Relaxed structures: amorphous SiO2/HfO2 with an oxide layer of 75% Sr and 25% Na

Each slab has the added oxide between SiO2 below and HfO2 above. Learned potentials melted, quenched and relaxed it. DFT then relaxed only its middle, for up to 12 steps.

A slab (Hf24Na2O103Si24Sr6), relaxed in r2SCAN:
159
Lattice="10.5 0 0 0 10.5 0 0 0 29" pbc="T T F"
O 7.008 1.477 5.408
O 7.602 4.289 5.441
O 7.91 9.407 5.494
O 3.692 1.853 5.609
O 3.615 4.779 5.709
O 8.846 6.849 5.667
O 2.352 7.379 5.784
O 5.194 10.15 5.813
O 0.074 8.82 6.017
O 2.514 9.981 6.111
Si 6.789 10.482 6.053
Si 7.038 2.917 6.178
Si 9.007 8.393 6.22
Si 7.943 5.652 6.314
Si 3.836 0.393 6.363
Si 3.943 3.288 6.363
Si 2.973 6.073 6.532
Si 1.629 8.667 6.505
O 6.534 6.389 6.626
O 5.534 3.272 6.719
O 8.116 2.613 7.344
O 1.665 5.462 7.283
O 4.109 6.675 7.538
O 2.869 3.189 7.593
O 8.678 5.124 7.678
O 6.96 10.434 7.674
O 8.649 8.45 7.818
O 0.127 3.354 7.897
O 3.984 0.674 7.968
Si 5.672 6.67 7.957
Si 1.584 4.051 8.061
O 1.655 8.47 8.131
Si 9.042 3.619 8.192
Si 7.398 9.168 8.594
O 6.181 8.06 8.653
O 5.913 5.393 8.925
Na 6.489 1.631 9.25
Si 3.233 0.493 9.494
O 1.923 1.368 9.6
O 1.668 4.447 9.643
Si 1.533 8.498 9.723
O 8.832 3.499 9.781
Sr 10.175 1.063 9.889
O 8.015 9.815 9.916
O 0.033 9.049 10.047
O 2.785 9.478 10.073
O 5.045 3.294 10.265
Si 5.192 4.884 10.316
O 3.827 5.73 10.299
O 4.508 0.807 10.423
O 1.636 7.046 10.37
Si 2.26 5.581 10.67
Si 9.127 9.049 10.999
Si 5.09 2.011 11.408
Si 9.349 3.758 11.402
O 8.442 7.716 11.448
O 6.626 1.675 11.553
O 5.976 5.387 11.64
O 10.316 5.006 11.717
O 9.989 2.356 11.759
Na 6.232 7.648 11.967
O 9.496 10.134 12.094
O 2.187 5.276 12.249
O 8.074 4.071 12.309
O 4.089 2.277 12.604
Si 6.809 4.832 12.959
Sr 1.613 1.482 13.113
Si 0.798 4.958 13.087
Sr 8.136 1.506 13.468
O 7.144 6.243 13.733
O 0.794 3.595 13.873
O 6.161 3.772 13.916
Sr 9.044 8.03 13.866
O 0.323 6.184 14.068
O 5.903 0.732 14.582
Hf 4.713 2.472 14.714
O 3.094 1.501 14.945
O 3.5 4.231 15.047
O 4.885 6.564 15.024
O 8.699 10.063 15.005
O 0.809 0.548 15.301
Si 6.483 6.618 15.284
O 6.921 8.167 15.441
O 2.441 6.712 15.472
Si 0.828 6.702 15.617
O 0.273 8.221 15.593
Si 3.694 5.671 15.722
O 7.896 2.051 15.869
Hf 6.916 10.277 16.012
Sr 3.075 9.963 16.09
Sr 1.465 2.904 16.214
O 6.993 5.465 16.249
Hf 10.108 10.123 16.479
O 5.252 2.665 16.708
O 0.327 5.703 16.771
Hf 7.231 3.513 16.901
O 5.291 10.122 17.239
O 3.921 5.508 17.298
O 8.287 10.369 17.591
O 8.948 3.967 17.777
O 0.072 1.315 17.887
O 2.921 1.462 17.991
O 3.093 8.646 18.086
O 0.037 8.798 18.111
Hf 4.858 1.721 18.528
O 6.924 2.259 18.601
O 1.676 3.895 18.605
O 6.878 8.167 18.558
Hf 10.427 5.05 18.724
Hf 5.007 8.697 18.86
Hf 8.79 1.639 18.985
Hf 3.268 5.189 19.139
Hf 8.678 8.585 19.136
O 1.611 6.393 19.289
Hf 1.626 8.462 19.35
Hf 1.488 1.721 19.384
O 4.324 3.37 19.577
O 9.535 6.784 19.596
O 4.413 6.866 19.683
O 4.795 10.473 19.712
O 10.083 3.087 19.756
O 9.27 10.386 19.823
O 1.53 10.368 19.869
O 3.071 1.596 21.309
O 8.321 1.579 21.308
O 3.072 5.09 21.302
O 8.321 5.08 21.303
O 3.071 8.598 21.305
O 8.321 8.582 21.306
O 0.35 1.589 21.504
O 5.601 1.587 21.501
O 0.35 5.087 21.504
O 5.6 5.087 21.498
O 0.348 8.592 21.505
O 5.6 8.59 21.5
Hf 4.485 3.337 21.787
Hf 9.736 3.336 21.79
Hf 4.488 6.839 21.784
Hf 9.738 6.836 21.789
Hf 4.484 10.339 21.791
Hf 9.734 10.339 21.793
Hf 1.821 1.592 22.895
Hf 7.07 1.582 22.892
Hf 1.826 5.089 22.89
Hf 7.073 5.082 22.888
Hf 1.823 8.592 22.892
Hf 7.071 8.582 22.891
O 0.675 3.341 23.32
O 3.119 3.345 23.264
O 5.924 3.335 23.315
O 8.365 3.33 23.261
O 0.681 6.841 23.315
O 3.121 6.842 23.256
O 5.928 6.835 23.312
O 8.37 6.826 23.261
O 0.674 10.344 23.321
O 3.116 10.343 23.265
O 5.923 10.335 23.319
O 8.365 10.327 23.267

A slab (Hf24Na2O103Si24Sr6), relaxed in r2SCAN:
159
Lattice="10.5 0 0 0 10.5 0 0 0 29" pbc="T T F"
O 0.666 5.363 5.288
O 9.705 2.914 5.37
O 4.953 0.424 5.729
O 2.442 7.147 5.658
O 10.183 0.298 5.797
O 7.594 1.298 5.808
O 0.193 8.203 5.895
O 2.316 9.972 5.895
Si 9.18 1.547 6.147
Si 10.303 4.247 6.104
O 4.221 5.457 6.137
Si 0.956 6.766 6.112
O 5.508 2.968 6.264
Si 6.073 1.426 6.411
O 6.653 5.391 6.402
O 4.506 8.368 6.357
Si 0.749 9.684 6.361
Si 3.874 9.891 6.432
O 9.153 5.271 6.563
Si 3.725 6.947 6.594
Si 5.353 4.503 6.781
O 0.578 3.699 7.425
Si 7.882 5.614 7.407
O 9.308 1.839 7.745
O 0.909 6.389 7.711
O 6.154 0.969 7.977
O 0.769 9.697 7.994
O 3.804 10.355 7.996
O 7.91 7.113 8.058
O 3.369 6.848 8.19
O 5.13 4.514 8.402
Si 10.492 2.656 8.521
O 7.689 4.542 8.629
Na 9.974 8.037 8.822
Si 4.909 0.551 8.946
O 1.204 1.643 8.899
Si 2.011 6.292 8.897
Si 0.482 0.179 9.317
O 2.106 4.808 9.506
Si 6.328 4.786 9.497
Si 7.239 7.641 9.555
O 9.441 0.107 9.659
O 6.489 9.02 9.659
O 9.889 3.142 9.932
O 6.265 6.361 9.949
O 1.416 7.273 10.022
O 4.977 0.956 10.406
O 8.576 7.595 10.563
O 1.238 10.144 10.668
O 6.331 3.824 10.763
Sr 7.496 0.899 11.081
O 3.834 3.78 11.131
Si 2.377 4.368 11.065
Si 10.199 2.983 11.564
O 1.277 3.396 11.675
Si 1.622 7.147 11.651
O 2.347 5.731 11.938
Na 5.013 7.566 11.856
Si 5.2 3.992 11.976
O 2.639 8.295 12.037
O 10.296 1.399 12.109
Si 9.157 7.853 12.097
Si 0.431 10.395 12.067
O 9.561 9.465 12.244
O 9.074 3.738 12.325
O 0.124 7.107 12.273
O 5.328 5.373 12.752
O 5.332 2.715 12.884
O 8.151 7.43 13.244
O 1.475 10.092 13.299
O 4.313 9.362 13.415
Si 2.707 8.896 13.644
O 7.172 1.15 13.704
Sr 7.896 4.886 14.043
Si 5.983 2.12 14.274
O 2.417 7.501 14.392
Sr 8.072 9.65 14.717
O 4.73 1.182 14.836
Sr 4.058 5.612 14.874
Si 4.616 10.068 14.875
Sr 0.324 6.738 15.25
Sr 1.85 1.557 15.276
O 6.266 3.39 15.257
O 9.778 4.514 15.347
O 3.05 9.781 15.359
O 2.762 3.753 15.492
O 5.837 9.371 15.603
O 10.074 9.119 15.666
O 7.805 5.194 17.061
O 0.859 2.59 17.213
Hf 9.697 4.015 17.211
O 4.521 5.078 17.161
O 1.097 5.16 17.223
O 4.485 7.717 17.225
O 7.95 10.355 17.203
O 8.054 2.645 17.287
O 1.012 7.777 17.348
O 7.964 7.892 17.346
O 4.543 2.564 17.357
Hf 6.279 3.844 17.456
Hf 2.768 3.887 17.46
Hf 2.764 8.89 17.462
Hf 9.703 9.119 17.593
Hf 6.226 9.166 17.701
O 1.497 10.441 17.688
O 4.267 10.221 17.829
Hf 8.049 1.281 18.774
O 9.687 5.35 18.828
Hf 0.98 6.413 18.848
Hf 4.519 6.41 18.81
Hf 7.95 6.439 18.763
Hf 0.842 1.427 18.871
Hf 4.643 1.359 18.89
O 9.751 0.134 18.965
O 6.232 5.288 19.023
O 6.339 0.134 19.1
O 2.789 5.323 19.056
O 2.729 2.382 19.216
O 6.297 2.645 19.247
O 9.725 2.643 19.309
O 6.194 7.844 19.282
O 9.759 7.831 19.286
O 2.77 7.94 19.274
O 1 6.7 20.949
O 0.991 1.449 20.967
O 4.494 1.446 20.962
O 7.993 1.45 20.962
O 4.494 6.698 20.96
O 7.993 6.7 20.953
O 7.997 3.978 21.15
O 0.998 9.229 21.146
O 0.999 3.974 21.151
O 4.497 3.974 21.152
O 4.498 9.225 21.158
O 7.995 9.228 21.153
Hf 2.748 2.859 21.445
Hf 6.247 2.86 21.441
Hf 9.746 2.862 21.446
Hf 2.746 8.111 21.438
Hf 6.247 8.112 21.443
Hf 9.747 8.115 21.431
Hf 0.996 0.194 22.547
Hf 4.497 0.197 22.547
Hf 7.997 0.199 22.546
Hf 4.498 5.445 22.542
Hf 7.998 5.45 22.538
Hf 1 5.451 22.535
O 2.746 1.491 22.922
O 6.245 1.491 22.916
O 9.74 1.495 22.923
O 2.741 6.743 22.912
O 6.25 6.74 22.915
O 9.748 6.746 22.902
O 2.749 4.301 22.967
O 6.248 4.299 22.966
O 9.749 4.305 22.965
O 2.743 9.549 22.966
O 6.249 9.549 22.974
O 9.749 9.551 22.963

A slab (Hf24Na2O103Si24Sr6), relaxed in r2SCAN:
159
Lattice="10.5 0 0 0 10.5 0 0 0 29" pbc="T T F"
O 9.567 7.525 5.129
O 6.724 8.22 5.107
O 1.742 6.793 5.585
O 4.538 7.1 5.628
Si 8.147 7.855 5.897
Si 5.357 8.448 6.046
Si 0.199 6.823 6.107
O 7.968 3.675 6.277
O 10.166 5.298 6.357
Si 3.17 6.574 6.357
O 4.016 9.436 6.388
O 6.979 1.038 6.57
O 5.403 3.307 6.557
O 3.407 5.007 6.608
O 7.877 6.436 6.741
O 8.493 9.266 6.679
Si 6.842 2.643 6.905
Si 8.683 5.002 6.963
O 6.141 8.973 7.403
Si 7.304 10.127 7.39
Si 4.506 4.257 7.524
O 0.11 7.643 7.509
O 3.148 7.397 7.761
Si 3.329 9.028 7.836
O 1.824 9.548 8.086
O 5.345 5.358 8.437
O 6.963 2.756 8.515
O 3.683 3.305 8.535
O 8.854 4.557 8.536
Si 0.592 8.653 8.673
O 7.638 0.006 8.917
O 9.391 1.949 9.163
O 4.172 9.455 9.152
O 10.077 9.801 9.156
Si 8.373 3.219 9.323
Si 9.062 0.416 9.643
O 6.597 8.098 9.815
Si 3.15 3.456 10.097
Si 5.154 5.63 10.058
O 0.843 7.877 10.085
Sr 5.353 1.275 10.193
O 1.811 4.349 10.203
Si 5.06 8.497 10.21
O 4.345 7.036 10.346
O 8.955 6.896 10.396
O 3.144 1.993 10.67
O 4.449 4.334 10.718
O 6.593 5.739 10.781
O 8.016 3.396 10.875
Si 7.428 7.137 10.861
O 8.758 0.343 11.184
Si 10.327 7.241 11.215
O 5.238 9.515 11.424
Si 1.249 4.532 11.763
O 10.448 3.524 11.869
O 0.63 6.026 11.86
Si 8.902 3.511 12.334
O 7.342 7.781 12.316
O 5.238 1.307 12.54
O 9.88 8.138 12.503
Si 9.187 0.609 12.768
O 2.36 4.128 12.788
Si 4.894 10.26 12.891
O 0.234 0.556 13.025
Sr 2.292 1.716 13.026
O 8.526 2.084 13.051
O 3.334 9.929 13.133
O 8.321 4.647 13.256
Na 1.286 9.087 13.337
Sr 6.04 3.497 13.385
Si 8.43 8.355 13.411
O 8.345 9.973 13.551
O 5.569 9.685 14.236
O 8.301 7.644 14.795
O 3.024 1.078 15.266
O 2.031 8.68 15.356
Hf 3.854 9.619 15.379
O 5.918 2.771 15.509
Sr 9.469 5.769 15.661
O 1.66 6.074 15.775
O 0.516 3.796 16.344
Hf 4.381 2.055 16.367
O 3.262 3.834 16.421
Si 1.53 7.602 16.439
Na 0.961 1.162 16.522
Si 1.869 4.639 16.551
O 4.358 8.205 16.589
O 10.479 7.897 16.752
O 4.635 0.108 17.111
Sr 7.016 8.98 17.135
O 2.196 7.55 17.926
Sr 7.006 3.836 17.995
O 8.991 2.469 18.093
O 9.15 5.163 18.064
O 8.923 10.387 18.099
O 4.989 2.439 18.235
O 1.831 4.999 18.193
O 1.877 2.426 18.3
O 4.946 5.146 18.348
O 1.667 10.102 18.282
Hf 3.736 8.894 18.491
Hf 0.011 3.587 18.578
Hf 10.258 9.02 18.584
O 8.498 7.84 18.662
Hf 3.506 3.719 18.856
O 5.576 8.116 18.893
Hf 8.715 1.163 19.714
Hf 8.927 6.29 19.739
Hf 1.793 1.025 19.802
Hf 1.817 6.426 19.815
Hf 5.211 6.418 19.82
Hf 5.419 1.242 19.948
O 7.046 2.405 19.924
O 0.178 7.522 19.929
O 0.056 2.219 20.068
O 3.419 7.593 20.067
O 3.7 10.315 20.064
O 0.113 4.968 20.228
O 7.063 5.507 20.153
O 6.96 10.401 20.227
O 3.537 2.332 20.287
O 3.433 5.074 20.349
O 10.481 10.234 20.279
O 1.785 0.968 21.94
O 5.297 0.969 21.937
O 8.79 0.975 21.938
O 1.794 6.217 21.933
O 5.289 6.22 21.935
O 8.789 6.223 21.932
O 1.791 3.688 22.128
O 5.29 3.69 22.125
O 8.79 3.695 22.133
O 1.788 8.94 22.13
O 5.289 8.942 22.134
O 8.789 8.945 22.129
Hf 0.041 4.807 22.415
Hf 3.54 4.806 22.416
Hf 7.039 4.809 22.415
Hf 0.039 10.06 22.421
Hf 3.539 10.054 22.42
Hf 7.039 10.06 22.422
Hf 1.789 2.221 23.523
Hf 5.291 2.223 23.519
Hf 8.79 2.222 23.524
Hf 1.788 7.468 23.518
Hf 5.289 7.469 23.521
Hf 8.788 7.473 23.517
O 0.037 0.927 23.898
O 3.542 0.926 23.89
O 7.044 0.928 23.898
O 0.041 3.37 23.947
O 3.541 3.368 23.946
O 7.037 3.371 23.944
O 0.042 6.176 23.887
O 3.54 6.174 23.89
O 7.038 6.177 23.89
O 0.037 8.617 23.945
O 3.536 8.616 23.949
O 7.04 8.618 23.947

A slab (Hf24Na2O103Si24Sr6), relaxed in r2SCAN:
159
Lattice="10.5 0 0 0 10.5 0 0 0 29" pbc="T T F"
O 8.241 4.316 5.352
O 5.349 4.508 5.484
O 0.232 5.026 5.471
O 10.277 2.437 5.873
O 2.716 5.594 5.885
O 0.695 7.567 5.941
Si 9.689 3.949 6.057
O 0.072 10.287 6.12
Si 6.854 4.629 6.166
O 8.18 1.117 6.314
Si 1.188 6.043 6.288
O 2.595 9.152 6.3
Si 3.985 4.705 6.41
O 5.634 1.477 6.533
O 3.477 3.138 6.648
Si 0.996 9.025 6.608
Si 9.772 1.103 6.671
O 6.851 6.189 6.676
O 5.046 8.304 7.113
Si 7.044 1.832 7.228
Si 4.295 1.884 7.346
O 6.988 3.467 7.318
Si 3.743 9.258 7.449
Si 5.669 6.847 7.615
O 3.729 0.395 7.663
O 9.613 4.097 7.684
O 4.532 5.652 7.66
O 0.929 5.877 7.899
O 0.747 9.041 8.219
O 9.845 1.242 8.323
O 7.288 1.22 8.724
O 4.702 2.615 8.73
Si 10.188 5.199 8.723
O 3.22 8.6 8.842
O 8.946 6.193 9.007
O 6.398 7.083 9.041
Si 8.705 1.484 9.501
Si 1.726 8.701 9.489
Si 7.65 6.501 9.933
O 0.343 4.888 10.185
O 1.236 7.365 10.223
O 4.683 0.447 10.303
Si 4.577 2.07 10.278
O 8.424 2.886 10.31
O 9.186 0.415 10.585
O 7.077 5.136 10.598
O 2.148 9.796 10.605
Na 4.408 6.45 10.683
O 3.108 2.368 10.986
O 7.998 7.668 11
O 5.771 2.851 11.052
Si 7.239 3.613 11.235
Si 0.788 6.126 11.184
Si 3.763 9.883 11.168
O 4.492 8.544 11.511
Si 9.858 0.26 12.05
O 2.032 5.719 12.093
O 10.036 6.551 12.102
O 10.101 9.125 12.121
O 0.815 1.154 12.155
Si 2.426 1.587 12.281
Si 9.046 7.844 12.27
O 3.337 0.248 12.506
O 7.509 3.67 12.794
O 4.479 5.765 12.873
O 8.923 0.708 13.224
Na 1.629 9.388 13.272
Si 2.995 6.124 13.394
O 2.726 2.497 13.575
O 8.211 7.896 13.619
Sr 5.62 7.809 13.658
Sr 9.616 2.911 13.93
O 2.845 7.632 13.919
Sr 5.252 3.825 14.133
O 2.676 5.101 14.627
O 10.451 4.976 14.711
O 1.993 0.463 15.103
Si 2.61 1.92 15.185
Sr 8.289 10.263 15.419
Si 1.332 4.713 15.49
O 5.991 5.552 15.59
O 5.953 9.055 15.642
Sr 8.659 6.564 15.655
O 4.107 2.094 15.835
O 1.569 3.084 15.772
O 9.429 1.823 15.984
Sr 2.333 8.742 16.07
O 10.23 8.778 16.148
O 1.234 5.613 16.831
O 6.389 3.495 17.513
Hf 5.495 5.488 17.466
O 6.825 7.222 17.506
Hf 5.523 8.946 17.512
O 6.283 0.431 17.622
O 4.135 7.221 17.645
O 3.779 10.239 17.621
Hf 10.042 1.918 17.797
Hf 5.022 2.051 17.788
O 9.046 3.841 17.817
O 3.928 3.992 17.777
O 8.868 0.078 17.875
O 9.466 7.013 18.015
Hf 10.242 9.052 18.084
O 0.906 0.406 18.344
Hf 10.47 5.197 18.396
O 0.968 3.289 18.559
O 1.642 8.497 18.589
O 6.635 5.438 19.247
Hf 2.667 10.443 19.21
Hf 7.612 3.658 19.296
Hf 2.715 3.863 19.334
Hf 7.832 7.172 19.312
O 6.638 8.951 19.321
Hf 7.507 0.301 19.366
Hf 2.961 7.123 19.363
O 3.569 1.865 19.461
O 1.532 5.627 19.544
O 6.355 2.015 19.585
O 8.987 1.936 19.694
O 9.159 8.853 19.848
O 4.008 5.449 19.879
O 9.082 5.366 19.913
O 3.849 8.89 19.9
O 2.681 0.163 21.474
O 7.931 0.165 21.476
O 2.683 3.669 21.475
O 7.933 3.663 21.476
O 2.682 7.164 21.475
O 7.932 7.167 21.475
O 5.212 0.165 21.672
O 10.459 0.163 21.672
O 5.211 3.664 21.673
O 10.463 3.664 21.671
O 5.211 7.166 21.67
O 10.461 7.16 21.672
Hf 4.099 1.914 21.956
Hf 9.348 1.914 21.958
Hf 4.097 5.415 21.958
Hf 9.348 5.412 21.958
Hf 4.097 8.915 21.957
Hf 9.347 8.911 21.957
Hf 1.434 0.162 23.059
Hf 6.685 0.164 23.063
Hf 1.435 3.663 23.061
Hf 6.685 3.664 23.062
Hf 1.435 7.161 23.061
Hf 6.683 7.165 23.06
O 2.731 1.915 23.427
O 7.982 1.917 23.433
O 2.731 5.417 23.434
O 7.979 5.415 23.43
O 2.732 8.914 23.432
O 7.983 8.914 23.434
O 0.29 1.914 23.484
O 5.539 1.914 23.487
O 0.288 5.412 23.488
O 5.538 5.416 23.485
O 0.29 8.912 23.482
O 5.54 8.917 23.484

A slab (Hf24Na2O103Si24Sr6), relaxed in r2SCAN:
159
Lattice="10.5 0 0 0 10.5 0 0 0 29" pbc="T T F"
O 6.974 1.133 5.369
O 4.211 0.313 5.55
O 1.548 0.157 5.593
O 9.504 0.503 5.559
O 8.792 3.213 5.559
Si 8.408 1.641 5.957
O 10.424 8.464 6.087
Si 5.689 0.572 6.22
O 9.564 5.928 6.207
Si 2.854 0.858 6.265
O 3.076 2.492 6.34
Si 0.152 10.073 6.252
Si 8.686 4.574 6.504
O 7.142 5.053 6.486
O 6.045 9.573 6.714
Si 9.586 7.378 6.984
O 4.683 4.481 7.102
O 8.088 7.968 7.083
O 5.433 1.809 7.256
Si 4.251 2.934 7.402
Si 5.97 5.375 7.549
O 8.391 1.663 7.592
O 5.741 6.997 7.628
Si 6.633 8.383 7.627
O 2.651 0.529 7.875
O 0.504 2.255 7.93
O 0.215 10.229 7.888
O 9.149 4.119 7.998
Si 9.465 2.589 8.394
Si 1.196 0.878 8.509
O 10.138 7.206 8.517
O 3.826 2.789 8.941
O 6.43 4.784 8.985
O 6.766 9.087 9.069
O 9.273 2.108 9.874
O 2.245 4.758 9.942
Si 10.22 7.823 10.019
O 1.343 0.958 10.091
Si 3.394 3.621 10.265
O 0.647 9.075 10.343
Si 6.352 4.064 10.449
O 6.897 2.564 10.501
O 8.728 8.174 10.614
Si 7.341 9.089 10.58
O 4.77 4.224 10.852
O 0.457 6.673 10.936
O 7.373 0.154 10.966
Si 8.25 1.563 11.007
O 10.317 4.202 11.005
Si 1.095 5.197 11.021
Si 0.672 10.476 11.214
O 2.815 2.734 11.526
O 9.668 0.437 11.581
O 6.379 8.284 11.623
O 7.055 4.933 11.685
O 8.578 2.546 12.351
Si 9.774 3.657 12.457
O 1.853 4.974 12.476
O 1.58 10.372 12.523
Si 2.066 3.377 12.872
Na 9.165 7.028 12.941
O 0.558 2.739 13.019
O 5.24 6.273 13.022
Si 5.557 7.912 12.973
Sr 3.862 0.805 13.103
Si 6.352 5.059 13.149
O 4.289 8.802 13.264
O 9.576 4.83 13.484
O 6.29 0.954 13.743
O 5.883 3.643 13.784
Sr 9.622 0.809 13.934
O 2.903 3.021 14.147
Sr 1.989 8.503 14.104
O 10.032 8.805 14.204
O 6.614 8.126 14.26
O 7.301 5.642 14.36
Si 6.486 2.282 14.596
O 7.977 2.512 15.274
Si 6.921 6.91 15.333
O 3.023 10.418 15.433
O 5.385 2.078 15.811
Sr 3.694 4.548 15.809
Sr 9.317 4.709 15.838
O 1.425 6.794 15.849
Sr 5.537 9.864 15.861
O 8.348 7.192 16.038
Hf 9.513 9.013 16.019
O 8.091 10.361 15.993
O 5.564 6.621 16.173
O 0.226 0.265 16.272
Hf 2.135 0.798 16.922
Hf 8.37 1.5 17.262
O 3.021 2.544 17.376
O 9.933 2.819 17.524
Hf 1.485 6.894 17.738
Hf 5.078 2.058 17.778
O 7.084 2.921 17.834
O 4.962 4.166 17.825
O 6.668 8.415 17.837
O 10.418 8.357 17.751
O 3.406 7.881 17.923
O 3.973 0.2 18.008
O 2.586 5.285 17.997
O 6.511 0.582 18.092
O 10.421 5.56 18.288
Hf 5.369 6.892 18.272
Na 8.746 6.987 18.308
O 7.08 5.82 18.445
O 1.566 0.029 18.794
O 8.91 0.266 18.858
Hf 10.348 3.836 19.197
Hf 3.459 4.184 19.334
Hf 6.647 4.193 19.347
Hf 3.262 9.329 19.307
Hf 7.038 9.6 19.329
Hf 10.397 9.534 19.399
O 5.022 2.771 19.848
O 4.872 5.629 19.808
O 1.557 8.173 19.84
O 5.15 8.526 19.832
O 1.631 3.209 19.858
O 8.539 3.362 19.912
O 8.629 8.425 19.909
O 3.324 4.27 21.506
O 6.835 4.268 21.508
O 10.331 4.27 21.509
O 3.327 9.518 21.5
O 6.835 9.518 21.502
O 10.33 9.519 21.502
O 3.326 1.741 21.7
O 6.831 1.74 21.698
O 10.328 1.742 21.703
O 3.329 6.99 21.701
O 6.828 6.989 21.697
O 10.327 6.989 21.701
Hf 1.577 2.857 21.992
Hf 5.078 2.855 21.985
Hf 8.58 2.859 21.99
Hf 1.577 8.104 21.983
Hf 5.079 8.105 21.985
Hf 8.578 8.106 21.983
Hf 3.327 0.266 23.087
Hf 6.83 0.27 23.087
Hf 10.328 0.266 23.089
Hf 3.327 5.518 23.092
Hf 6.828 5.521 23.091
Hf 10.327 5.519 23.094
O 1.577 1.412 23.518
O 5.079 1.414 23.51
O 8.578 1.416 23.517
O 1.58 4.223 23.468
O 5.075 4.223 23.456
O 8.583 4.224 23.467
O 1.577 6.666 23.515
O 5.08 6.666 23.518
O 8.574 6.667 23.515
O 1.58 9.469 23.457
O 5.079 9.473 23.456
O 8.581 9.473 23.459

A slab (Hf24Na2O103Si24Sr6), relaxed in r2SCAN:
159
Lattice="10.5 0 0 0 10.5 0 0 0 29" pbc="T T F"
O 3.003 5.303 5.271
O 2.218 7.992 5.304
O 0.328 6.162 5.504
O 0.389 10.054 5.541
O 3.007 0.001 5.834
O 3.948 2.685 5.825
Si 1.937 6.441 5.809
O 8.006 0.011 5.962
O 9.13 8.247 6.03
Si 4.059 4.326 6.117
O 5.602 4.932 6.051
Si 1.809 9.397 6.066
O 8.254 5.712 6.269
Si 9.46 9.825 6.325
Si 9.542 6.713 6.382
Si 3.913 1.186 6.543
O 5.473 0.71 6.699
Si 6.841 5.403 7.048
Si 6.946 0.243 7.206
O 2.064 6.485 7.434
O 3.537 4.511 7.598
O 1.465 8.93 7.629
O 9.767 10.467 7.815
O 6.519 6.773 7.872
O 10.076 6.903 7.909
O 3.166 1.264 7.989
O 7.048 4.171 8.104
O 6.835 9.361 8.075
O 7.665 1.368 8.157
Si 1.074 7.456 8.27
Si 9.141 1.09 8.831
Si 6.793 7.977 8.931
O 5.473 2.298 9.132
O 10.055 2.446 9.067
Si 3.7 4.568 9.194
Si 3.929 1.78 9.355
Si 6.333 3.651 9.42
O 3.199 3.15 9.827
O 5.198 4.763 9.792
O 5.463 8.066 9.821
O 0.698 4.57 9.944
O 3.01 5.799 9.912
O 1.121 7.299 9.868
O 8.069 7.747 9.912
O 9.085 0.346 10.264
O 4.139 0.564 10.417
Si 0.212 3.062 10.474
Si 1.501 5.817 10.531
Sr 3.281 8.538 10.701
O 7.183 3.676 10.779
O 1.189 2.116 11.247
O 6.757 10.483 11.243
Si 8.019 7.472 11.504
O 9.581 3.504 11.595
Si 8.341 10.496 11.638
Si 5.255 0.469 11.658
O 8.479 5.926 11.688
Si 8.241 4.298 11.915
O 8.938 8.838 12.036
O 1.744 5.907 12.078
O 1.268 9.059 12.065
O 6.663 7.646 12.371
O 4.711 9.611 12.413
O 5.233 1.795 12.535
Sr 5.157 4.196 12.596
O 8.621 0.902 12.882
Si 0.07 8.711 13.012
O 7.535 4.019 13.324
Si 5.642 8.543 13.278
Sr 0.474 1.48 13.491
O 10.364 7.19 13.576
O 4.449 7.471 13.681
Hf 1.252 5.724 14.019
O 0.497 4.025 14.229
O 10.354 9.694 14.247
O 3.316 5.214 14.349
Sr 6.761 1.245 14.522
O 6.3 9.327 14.478
Si 4.262 6.407 14.91
O 5.752 5.79 15.199
Sr 9.037 4.121 15.551
Na 2.897 3.209 15.863
O 0.995 6.425 15.93
O 1.326 1.504 15.973
O 8.209 6.316 16.046
Sr 9.654 8.224 15.966
Na 4.636 9.311 16.042
O 4.801 1.762 16.198
O 8.335 1.9 16.198
O 3.707 7.128 16.222
Si 6.705 6.34 16.458
O 6.057 7.668 17.119
Hf 1.25 0.922 17.723
O 6.242 5.263 17.672
O 10.204 4.749 17.758
O 3.081 4.995 17.836
Hf 1.208 6.124 17.831
O 9.903 10.189 17.75
O 3.142 10.256 17.807
O 6.514 0.251 17.967
Hf 8.462 1.241 17.973
Hf 4.612 1.322 18.018
Hf 4.459 6.695 18.123
O 0.072 7.64 18.379
O 2.672 2.265 18.469
O 10.325 2.122 18.598
O 2.65 7.485 18.668
O 7.941 2.97 18.918
O 5.039 2.97 19.16
O 8.062 8.212 19.276
Hf 9.847 3.911 19.442
Hf 6.569 4.328 19.41
O 4.93 8.198 19.409
Hf 3.168 3.907 19.485
Hf 9.833 9.058 19.492
Hf 3.112 9.235 19.548
Hf 6.567 9.409 19.49
O 1.276 4.854 19.842
O 1.257 10.131 19.835
O 4.692 0.148 19.922
O 8.309 0.168 19.916
O 8.308 5.252 19.925
O 4.722 5.416 19.861
O 3.015 1.897 21.5
O 6.512 1.898 21.496
O 10.013 1.899 21.497
O 3.015 7.145 21.483
O 6.519 7.148 21.482
O 10.022 7.145 21.481
O 3.018 4.615 21.683
O 6.517 4.618 21.675
O 10.017 4.617 21.681
O 3.016 9.87 21.687
O 6.515 9.871 21.691
O 10.018 9.871 21.685
Hf 1.267 0.486 21.979
Hf 4.766 0.487 21.983
Hf 8.267 0.487 21.98
Hf 1.268 5.732 21.963
Hf 4.767 5.734 21.962
Hf 8.267 5.736 21.961
Hf 3.017 3.15 23.081
Hf 6.516 3.153 23.076
Hf 10.015 3.151 23.079
Hf 3.016 8.393 23.071
Hf 6.517 8.396 23.073
Hf 10.018 8.394 23.069
O 1.266 7.096 23.439
O 4.77 7.102 23.434
O 8.269 7.103 23.434
O 1.262 1.852 23.454
O 4.768 1.855 23.457
O 8.264 1.857 23.452
O 1.267 4.295 23.497
O 4.768 4.299 23.497
O 8.264 4.301 23.495
O 1.267 9.539 23.501
O 4.763 9.542 23.506
O 8.27 9.543 23.501
